Relaxed structures: amorphous Si86Al14 oxynitride with 45% N

A learned potential made each cell by melting and quenching, and DFT then relaxed it at 0 K.

A cell of the glass, with its volume free (Al5N27O33Si33), relaxed in r2SCAN+rVV10:
98
Lattice="10.7168 0 0 0 10.7168 0 0 0 10.7168" pbc="T T T"
O 9.14 9.974 0.114
Si 8.913 0.859 0.205
N 10.1 7.445 0.152
Si 6.389 2.281 0.292
Al 1.739 4.501 0.327
N 3.634 10.352 0.289
O 7.295 0.942 0.398
N 2.556 7.699 0.444
Si 10.211 5.749 0.484
Si 8.683 8.476 0.545
O 8.79 5.068 0.661
N 6.412 5.752 0.974
O 0.8 9.571 0.957
Si 6.432 7.499 1.131
O 9.882 1.526 1.281
N 4.831 8.031 1.38
O 2.57 3.532 1.523
Al 4.304 2.796 1.621
N 0.695 5.462 1.611
N 6.33 2.918 1.862
Si 3.211 10.65 1.94
Si 3.255 7.734 2.09
N 7.781 8.132 2.071
Si 6.275 4.584 2.238
O 4.6 4.548 2.414
N 3.273 1.459 2.555
Si 0.925 9.406 2.629
N 2.726 9.272 2.769
Si 10.232 1.357 2.869
O 0.48 7.859 2.926
Si 2.154 2.741 2.952
O 0.582 2.605 3.143
Si 1.006 6.316 3.109
N 2.785 6.443 3.123
N 0.283 10.698 3.342
Al 7.205 2.52 3.529
N 8.716 1.49 3.686
N 7.133 4.465 3.705
Si 3.716 5.135 3.713
Si 7.544 8.627 3.717
O 6.277 9.729 3.844
N 2.852 3.734 4.205
O 5.903 1.668 4.345
O 8.855 9.406 4.287
O 0.507 5.824 4.569
O 4.915 5.62 4.678
N 7.134 7.275 4.72
Si 6.589 5.582 4.826
Si 8.927 0.246 4.866
Si 6.077 0.196 4.981
O 10.118 0.862 5.816
Al 2.969 2.884 5.781
N 7.511 0.136 5.902
O 2.69 1.189 5.859
O 4.918 10.628 6.065
Al 0.179 6.349 6.219
O 5.149 7.951 6.315
Si 6.649 7.339 6.374
N 6.78 5.583 6.554
O 0.55 7.995 6.57
Si 3.491 0.095 6.782
O 9.297 6.275 6.851
Si 3.706 7.755 6.902
N 2.891 9.195 6.977
N 3.068 6.348 7.212
Si 10.441 0.862 7.389
N 2.95 3.486 7.473
Si 7.542 0.369 7.556
O 0.811 5.067 7.565
Si 8.167 5.422 7.56
Si 1.281 8.967 7.573
O 7.208 8.048 7.706
O 0.863 10.511 7.691
O 7.126 1.909 7.896
O 9.094 0.159 8.009
N 0.514 2.327 7.976
N 8.963 3.919 7.955
Si 2.55 5.049 8.038
N 3.418 0.858 8.312
Si 2.237 2.168 8.343
Si 10.609 3.911 8.372
O 6.587 10.273 8.605
Si 8.059 2.796 8.859
Si 6.476 8.712 9.011
O 7.672 5.876 9.076
O 1.202 8.482 9.118
O 4.828 8.438 9.284
O 9.151 1.908 9.69
O 2.644 5.012 9.653
Si 3.639 1.075 9.999
O 2.266 2.093 10.011
N 7.057 3.505 10.014
O 0.136 4.527 9.992
N 7.183 8.161 10.43
Si 7.434 5.09 10.468
N 4.767 2.084 10.705
Si 0.962 8.281 10.696
Si 3.955 8.635 10.678

A cell of the glass, with its volume free (Al6N28O35Si34), relaxed in r2SCAN+rVV10:
103
Lattice="11.157 0 0 0 11.157 0 0 0 11.157" pbc="T T T"
O 5.287 10.314 0.1
Si 10.217 0.872 0.214
N 10.127 2.545 0.245
O 5.982 4.891 0.218
O 5.747 7.545 0.194
Si 8.979 3.77 0.308
O 0.544 0.206 0.514
Al 10.382 6.646 0.676
N 3.411 8.593 0.725
N 1.303 4.388 0.986
Si 5.425 6.156 1.009
N 3.23 0.858 1.147
Si 3.013 4.28 1.134
N 3.707 5.9 1.197
Si 2.515 7.17 1.285
O 9.359 0.129 1.388
N 0.859 7.142 1.353
O 8.197 4.037 1.717
O 9.253 6.537 2.139
Si 3.757 8.942 2.39
N 6.47 6.018 2.468
Si 1.156 3.94 2.633
Si 8.199 5.415 2.564
N 2.864 3.507 2.673
O 10.817 9.349 2.703
O 0.045 2.719 2.755
O 5.266 8.682 2.839
Si 9.677 10.455 2.753
Si 3.068 0.636 2.863
O 2.68 7.805 2.914
Al 0.775 8.055 2.962
O 3.231 10.221 3.144
O 8.225 9.791 3.175
O 1.613 0.909 3.502
Al 6.066 7.432 3.643
O 5.493 3.542 3.818
Si 0.21 1.597 3.909
O 4.153 1.194 4.005
Si 6.167 4.942 3.966
N 10.164 0.373 4.1
Al 3.885 3.01 4.098
N 0.856 4.868 4.06
N 7.898 4.863 4.228
O 0.737 7.534 4.619
Si 7.503 9.77 4.623
N 5.343 6.15 4.81
O 6.598 11.033 4.85
Si 0.205 6.119 5.111
N 7.051 8.155 5.102
N 0.261 2.485 5.383
Si 1.317 3.922 5.452
N 9.721 6.429 5.524
Al 5.124 0.372 5.603
N 2.866 3.27 5.622
O 8.903 9.69 5.62
Si 8.653 5.115 5.75
Si 10.148 10.797 5.654
O 0.228 9.798 6.028
Si 6.084 6.922 6.078
Al 8.756 7.909 6.08
O 4.952 1.861 6.491
N 0.76 5.189 6.531
Si 10.311 2.397 6.631
N 7.392 5.94 6.737
O 4.929 10.199 6.766
N 9.774 0.764 6.909
Si 3.446 2.281 6.88
N 9.515 3.913 6.875
O 2.665 0.83 7.143
O 5.045 7.588 7.105
Si 0.956 9.282 7.413
Si 4.341 8.978 7.638
N 2.643 9.308 7.648
Si 10.806 4.87 7.814
O 0.219 2.111 8.047
O 0.204 7.966 7.99
N 8.607 8.07 7.984
Si 8.054 6.472 8.203
Si 10.623 0.585 8.437
N 3.14 2.982 8.425
N 0.701 10.63 8.449
Si 2.404 10.92 8.366
O 9.731 5.992 8.458
Si 10.035 7.708 8.888
Si 1.512 2.98 8.962
O 5.551 3.9 9.02
N 0.545 4.346 9.156
O 4.687 8.84 9.245
O 7.232 5.948 9.443
Si 4.346 3.013 9.658
O 9.781 0.485 9.8
N 2.915 0.09 9.95
Si 6.677 4.522 9.988
O 5.051 1.627 10.199
O 7.86 3.493 10.284
N 1.363 2.342 10.462
O 10.062 7.789 10.454
Si 0.183 3.805 10.936
Si 4.782 8.787 10.86
Si 4.287 0.407 10.964
O 3.715 3.647 10.99
Si 1.9 0.905 11.14
N 10.063 5 11.152

A cell of the glass, with its volume free (Al5N27O33Si33), relaxed in r2SCAN+rVV10:
98
Lattice="10.5171 0 0 0 10.5171 0 0 0 10.5171" pbc="T T T"
Si 3.177 10.443 0.016
Si 2.222 7.501 0.072
O 2.261 3.583 0.248
O 2.428 9.099 0.5
Si 2.216 2.052 0.656
O 3.672 1.246 0.987
O 1.71 6.416 1.137
Si 8.649 4.121 1.151
O 9.209 5.638 1.387
N 5.85 5.923 1.426
Si 8.998 7.243 1.35
Si 9.962 1.111 1.501
Al 5.393 1.734 1.641
Si 7.559 9.8 1.632
N 1.22 1.244 1.799
N 9.523 2.764 1.772
N 7.563 8.007 1.992
N 5.967 10.467 2.039
N 8.994 10.457 2.119
O 10.185 7.887 2.267
O 5.087 3.239 2.518
N 7.592 4.027 2.53
Si 5.994 4.575 2.558
Si 6.218 7.158 2.585
Si 1.895 6.032 2.702
O 3.343 10.216 2.887
O 0.719 5.009 3.144
O 3.349 5.499 3.062
Si 1.98 0.543 3.19
Si 4.894 9.791 3.234
Si 8.665 2.904 3.281
N 5.024 8.079 3.339
O 1.784 7.443 3.53
Si 0.46 8.4 3.595
O 7.832 1.593 3.715
O 5.953 5.773 3.781
N 0.85 10.034 3.866
Al 4.278 6.488 4.139
O 2.349 1.737 4.234
O 5.262 0.267 4.505
N 9.747 3.316 4.606
Si 10.487 4.866 4.579
O 9.312 5.983 4.916
Si 7.951 0.7 5.057
N 10.345 8.331 5.237
O 7.533 9.646 5.268
O 3.628 9.014 5.47
Si 0.233 9.995 5.486
N 9.565 0.767 5.666
O 3.131 3.75 5.717
Si 2.586 2.237 5.753
N 0.973 5.513 5.851
N 3.719 6.338 5.903
Si 5.327 0.831 6.01
N 6.826 1.697 5.992
Si 10.037 2.393 6.042
Si 10.266 6.814 6.001
Si 2.594 5.15 6.425
Si 4.259 7.812 6.438
O 5.909 7.795 6.381
N 3.684 1.106 6.543
O 1.098 2.361 6.471
O 1.495 10.14 6.524
Si 6.901 9.062 6.681
Si 3.076 9.959 6.697
O 5.75 10.201 7.127
N 9.021 3.063 7.333
Si 7.46 2.34 7.398
O 9.843 7.042 7.532
N 3.643 8.677 7.833
O 6.373 3.323 8.036
O 2.564 4.847 8.022
N 7.963 8.928 7.952
O 10.303 0.152 8.155
O 7.577 1.12 8.526
Si 9.473 3.784 8.868
Al 8.765 10.367 8.944
O 0.363 2.755 9.077
Si 10.204 6.769 9.09
Si 0.524 1.097 9.19
N 10.457 5.106 9.218
Si 4.555 8.319 9.221
Al 1.563 4.246 9.282
O 1.102 7.526 9.427
N 6.057 7.482 9.458
Si 7.583 8.247 9.456
Al 6.298 0.517 9.731
N 2.115 0.979 9.717
Si 6.422 3.487 9.662
O 5.36 4.716 9.776
O 4.635 9.944 9.864
N 8.137 3.865 10.001
N 3.788 7.084 10.133
N 8.988 7.48 10.118
N 7.504 9.767 10.341
O 9.9 0.837 10.359
Si 5.266 6.199 10.384
N 5.979 2.1 10.489

A cell of the glass, with its volume free (Al6N28O33Si33), relaxed in r2SCAN+rVV10:
100
Lattice="10.7728 0 0 0 10.7728 0 0 0 10.7728" pbc="T T T"
O 2.638 1.253 0.034
O 8.963 5.938 0.041
Si 4.038 3.956 0.123
O 0.185 0.338 0.15
Al 2.327 5.91 0.296
Al 9.582 9.808 0.305
O 0.585 2.887 0.393
O 1.969 9.413 0.548
N 4.041 5.532 0.794
N 9.142 2.439 0.97
Si 5.091 6.809 0.983
Si 8.226 7.03 0.992
N 1.078 6.881 1.238
N 6.707 6.316 1.326
N 4.154 2.924 1.463
O 4.173 10.746 1.458
Si 3.288 1.379 1.583
Si 7.559 2.345 1.568
N 6.468 9.551 1.566
Si 10.415 3.311 1.709
O 10.234 4.886 1.82
O 9.106 10.182 1.915
O 7.215 3.829 2.217
Si 10.722 6.344 2.37
Si 5.011 9.759 2.395
N 9.193 7.247 2.507
O 4.727 7.832 2.511
Si 7.633 10.303 2.555
N 7.157 1.2 2.701
Si 6.69 5.291 2.727
N 2.342 1.273 2.884
Si 4.089 3.822 2.999
O 2.577 4.402 3.136
N 0.161 2.927 3.234
N 5.071 5.253 3.337
Si 1.177 4.166 3.941
N 0.618 5.83 3.942
Si 5.322 6.873 3.936
N 5.137 10.457 3.946
Al 5.82 1.466 4.019
Si 1.215 1.713 3.953
O 4.666 2.719 3.986
N 7.06 6.503 3.968
Si 8.276 7.734 3.991
N 7.534 9.303 4.034
O 0.937 8.412 4.504
O 0.623 0.36 4.675
Si 6.033 9.466 4.985
Si 1.22 6.917 5.098
N 1.492 3.068 5.205
N 5.048 8.008 5.193
Si 1.116 9.785 5.396
O 6.709 1.847 5.496
O 2.732 6.946 5.725
N 8.925 7.937 5.673
Si 3.665 8.226 6.247
N 2.631 9.643 6.203
O 8.688 0.268 6.352
O 0.342 6.455 6.452
Si 7.182 0.848 6.6
Si 2.359 2.871 6.613
O 3.849 3.485 6.633
Si 9.198 9.523 6.578
O 0.032 9.579 6.609
N 6.262 10.146 6.569
Si 9.639 6.903 6.787
O 2.059 1.327 6.935
Si 2.707 0.002 7.535
N 4.333 8.502 7.847
O 4.218 0.392 7.959
Si 5.289 9.931 7.98
O 1.955 3.629 8.108
Al 3.826 4.33 8.148
O 8.746 9.101 8.072
O 7.122 1.652 8.169
O 4.12 5.999 8.263
N 9.101 6.583 8.321
O 1.867 10.39 8.871
O 10.721 2.221 9.059
O 8.027 4.158 9.074
Si 3.926 7.368 9.116
Al 6.586 3.238 9.26
Si 9.171 8.066 9.268
N 6.269 10.225 9.346
O 10.725 4.761 9.384
Si 9.184 5.221 9.399
Si 0.986 3.507 9.52
N 4.866 3.607 9.47
Si 7.241 0.749 9.602
N 2.352 7.216 9.759
O 8.809 0.477 10.009
N 10.557 8.568 10.07
O 2.36 4.227 10.364
N 5.026 7.794 10.401
Si 1.753 10.739 10.444
Si 10.099 1.698 10.493
N 8.118 8.346 10.612
Al 6.372 8.977 10.635
O 6.858 2.018 10.671
Si 1.25 8.049 10.732

A cell of the glass, with its volume free (Al5N27O33Si33), relaxed in r2SCAN+rVV10:
98
Lattice="10.4879 0 0 0 10.4879 0 0 0 10.4879" pbc="T T T"
N 9.042 1.789 0.401
Si 9.243 3.656 0.533
O 9.168 7.478 0.549
Al 2.701 6.772 0.708
N 7.675 4.467 0.792
O 0.889 0.264 0.916
N 4.178 0.827 0.869
O 2.388 8.646 0.986
O 6.966 0.149 1.068
N 2.758 4.964 1.051
Si 6.779 6.118 1.111
Si 5.43 10.152 1.233
O 2.026 2.459 1.32
Si 4.349 4.401 1.337
Si 9.926 0.692 1.439
O 10.47 4.136 1.482
Si 1.59 3.96 1.765
O 9.203 9.758 1.824
Si 3.355 1.814 1.994
N 5.442 5.541 2.028
Si 8.894 8.154 2.017
N 7.301 7.489 2.157
O 4.37 3.054 2.261
O 3.531 7.048 2.395
N 5.127 9.317 2.618
O 10.209 1.617 2.707
Al 3.363 8.768 2.72
O 10.006 7.641 3.107
O 2.933 1.049 3.374
O 1.807 4.035 3.365
Si 4.63 6.172 3.442
Si 6.279 8.295 3.377
Si 9.922 1.401 4.247
O 7.383 9.199 4.154
O 4.282 4.893 4.365
N 2.698 9.124 4.362
O 8.334 1.061 4.458
O 2.406 6.536 4.472
N 5.418 7.303 4.458
Si 1.816 5.033 4.609
Si 10.096 7.004 4.633
Si 2.369 0.259 4.718
O 0.261 5.519 4.736
N 0.573 0.305 4.902
O 10.124 2.87 4.884
O 8.568 6.697 4.97
O 6.904 4.587 5.314
Si 7.647 10.315 5.262
Si 2.268 7.865 5.432
Al 5.241 4.329 5.741
N 0.507 8.08 5.708
O 2.376 4.213 5.891
Si 7.931 5.62 6.01
Si 10.468 9.665 6.06
N 2.923 0.757 6.247
O 5.084 2.656 6.179
O 6.392 0.099 6.274
Si 9.892 3.146 6.421
Al 5.33 7.308 6.408
N 8.821 9.879 6.395
N 9.177 4.631 6.812
N 3.19 7.534 6.781
Si 4.106 1.739 7.009
N 7.102 6.602 7.076
O 0.809 2.791 7.263
Si 2.185 3.723 7.425
N 4.787 5.572 7.448
N 8.863 2.206 7.479
O 0.221 0.115 7.594
Si 8.977 0.52 7.707
Al 1.83 1.048 7.794
N 5.535 8.557 7.849
Si 6.232 10.081 7.847
Si 3.28 6.328 7.936
N 3.111 2.533 8.126
Si 8.6 3.818 8.208
O 4.963 0.725 8.279
N 1.925 5.2 8.262
Si 6.361 5.774 8.319
N 7.036 4.232 8.635
O 9.975 6.688 8.569
N 7.704 0.073 8.813
Si 0.444 5.413 9.062
N 2.497 10.474 9.224
N 9.821 4.14 9.443
Si 5.218 7.936 9.413
O 3.647 7.08 9.489
Si 4.064 0.241 9.726
O 0.392 8.965 9.67
N 6.282 6.653 9.913
Si 10.266 7.537 9.907
O 6.53 2.128 10.08
Si 6.535 3.717 10.17
N 5.052 9.381 10.234
Si 7.614 0.98 10.32
O 4.996 4.11 10.362
O 0.988 6.466 10.387
Si 1.616 9.719 10.434
